Relaxed structures: amorphous Hf37Zr37Ta26 oxide

A learned potential made each cell by melting and quenching, and DFT then relaxed it at 0 K.

A cell of the glass, with its volume free (Hf12O68Ta8Zr12), relaxed in r2SCAN+rVV10:
100
Lattice="10.7851 0 0 0 10.7851 0 0 0 10.7851" pbc="T T T"
O 4.808 2.745 0.181
Zr 4.224 4.662 0.532
O 0.526 8.792 0.63
O 9.846 3.173 0.78
O 3.445 8.739 0.809
Ta 5.016 9.975 0.832
O 7.551 5.101 1.022
O 10.024 6.6 0.967
O 3.584 0.574 1.175
Hf 1.834 10.209 1.322
O 0.449 0.897 1.435
O 4.792 6.567 1.381
Ta 9.375 8.428 1.381
Zr 9.075 1.223 1.601
O 6.428 0.203 1.674
Hf 0.857 2.973 1.702
O 2.659 4.056 1.783
Hf 5.83 2.179 1.919
O 1.769 6.815 2
O 7.662 7.756 1.972
O 5.349 4.212 2.277
Hf 6.539 6.027 2.431
O 8.823 10.116 2.353
O 7.743 2.621 2.495
O 5.119 9.069 2.636
Hf 3.597 7.604 2.812
O 10.454 4.576 2.934
O 2.511 9.347 3.047
O 10.212 8.267 3.228
O 10.034 2.016 3.316
Zr 7.004 9.395 3.334
O 4.632 2.037 3.402
Zr 0.328 6.428 3.533
O 1.697 2.636 3.616
Zr 3.512 3.67 3.631
Ta 8.931 3.589 3.826
O 7.803 5.207 3.82
O 3.913 5.742 3.835
O 6.311 7.339 4.068
O 6.995 0.463 4.16
O 0.725 10.538 4.306
O 8.231 8.803 4.886
O 1.504 5.801 4.992
O 3.579 7.915 4.989
Hf 0.561 1.663 5.05
Ta 10.071 9.372 5.133
Hf 2.421 9.635 5.13
O 7.755 2.889 5.21
O 9.719 6.417 5.177
O 0.923 8.211 5.189
O 2.723 0.937 5.435
O 10.108 3.363 5.404
Hf 7.714 6.775 5.407
O 3.331 4.008 5.714
O 9.747 0.336 5.841
Ta 6.668 1.305 5.798
Ta 3.556 6.068 5.836
O 5.16 2.344 6.1
O 5.834 10.498 6.399
O 7.727 5.083 6.589
O 5.2 5.941 6.67
Zr 0.41 6.607 6.719
Ta 3.325 2.217 6.759
O 1.325 2.421 6.878
O 9.975 8.45 6.875
Hf 8.871 3.535 7.085
O 1.949 9.67 7.075
O 2.36 6.349 7.296
O 7.389 7.53 7.295
O 7.696 1.762 7.416
O 10.537 4.848 7.559
O 3.884 0.824 7.988
O 4.497 8.292 8.196
Zr 6.758 5.777 8.283
Zr 5.477 9.97 8.292
O 7.512 9.998 8.442
O 3.083 3.151 8.521
O 10.047 2.454 8.556
Zr 0.976 3.518 8.741
Hf 8.797 8.37 8.658
Hf 1.151 9.41 8.788
O 10.14 10.225 8.803
Zr 8.745 0.819 8.905
O 7.927 4.142 8.951
O 10.776 7.522 9.013
O 8.203 6.605 9.511
O 2.225 7.929 9.633
O 5.21 5.626 9.653
Hf 3.412 1.522 9.923
O 5.142 0.323 9.999
Zr 4.17 7.423 9.955
O 2.088 10.707 10.007
O 0.37 5.073 10.133
O 5.766 8.703 10.417
O 1.695 2.648 10.547
O 2.753 5.821 10.535
Zr 9 4.867 10.568
O 8.735 9.101 10.587
O 8.129 1.31 10.665
Ta 1.065 6.794 10.757

A cell of the glass, with its volume free (Hf12O68Ta8Zr12), relaxed in r2SCAN+rVV10:
100
Lattice="10.6982 0 0 0 10.6982 0 0 0 10.6982" pbc="T T T"
O 7.84 8.526 0.013
Ta 1.994 0.236 0.103
O 3.809 0.884 0.195
O 1.64 2.188 0.211
Ta 5.622 0.317 0.85
O 7.642 0.834 0.809
O 4.007 3.934 0.807
O 2.001 9.013 0.818
Zr 5.029 5.749 0.872
Zr 10.227 5.571 0.985
O 3.747 7.237 0.994
O 9.781 2.249 1.097
Zr 10.693 8.797 1.341
Hf 7.724 2.899 1.353
O 1.157 6.763 1.678
Ta 7.714 8.207 1.831
O 6.243 4.248 1.895
O 8.612 4.719 1.892
O 6.613 6.729 1.975
O 9.191 9.909 2.022
O 4.348 10.069 2.022
O 1.681 0.364 2.127
O 5.809 1.804 2.11
Hf 0.894 2.363 2.146
O 9.418 7.238 2.08
O 6.589 9.726 2.138
O 0.391 4.361 2.298
O 2.55 3.304 2.821
Hf 2.861 9.143 2.751
Hf 4.62 3.308 2.985
O 4.139 5.411 2.951
Hf 1.987 5.399 3.055
Zr 7.936 0.124 3.299
O 8.266 2.147 3.393
O 0.571 8.97 3.44
Hf 7.245 5.195 3.603
O 2.913 7.375 3.704
O 8.125 8.686 3.868
O 0.253 1.793 4.02
O 5.898 4.038 4.377
O 0.496 6.114 4.417
O 5.967 6.696 4.375
O 4.309 1.892 4.527
O 2.913 10.277 4.506
Hf 10.062 7.778 4.807
O 6.377 10.423 4.844
Hf 0.908 10.599 4.799
O 8.605 4.208 4.899
O 2.723 4.857 4.898
Ta 4.132 6.406 4.891
O 9.273 0.269 5.016
O 8.282 6.553 5.048
Ta 9.339 2.519 5.061
Ta 4.721 0.446 5.503
Zr 6.784 8.243 5.522
O 4.629 8.257 5.675
O 0.566 8.975 6.036
O 0.124 3.458 6.156
Hf 1.306 5.354 6.233
O 2.554 6.917 6.251
O 8.806 8.551 6.375
O 1.152 0.944 6.484
O 4.568 5.455 6.546
O 8.308 2.038 6.58
O 10.38 6.469 6.845
Zr 8.354 5.869 6.984
O 3.671 10.413 6.97
Zr 8.439 10.578 7.025
O 5.479 1.39 7.081
O 6.608 6.902 7.19
Zr 3.141 8.474 7.353
O 6.718 9.486 7.366
Ta 1.084 2.421 7.6
O 7.076 4.517 7.765
O 1.847 4.23 7.873
Hf 10.327 8.101 8.237
Ta 5.264 5.545 8.252
Hf 6.789 2.591 8.437
O 4.594 7.688 8.416
O 9.773 10.007 8.396
O 1.634 7.689 8.544
O 2.757 1.984 8.565
O 8.62 7.082 8.625
O 7.841 0.84 8.724
Zr 4.343 0.559 8.78
O 10.458 2.13 8.812
O 4.92 3.724 8.754
Zr 6.638 8.214 9.033
O 2.646 10.042 9.211
O 3.665 5.671 9.579
O 5.721 1.634 9.874
Zr 2.909 3.717 9.869
O 6.208 6.299 9.884
O 7.99 3.075 10.048
O 5.548 9.778 9.954
Hf 9.257 1.078 10.141
O 10.611 7.534 10.34
Zr 2.149 6.978 10.43
O 1.272 5.058 10.455
O 0.074 10.494 10.674
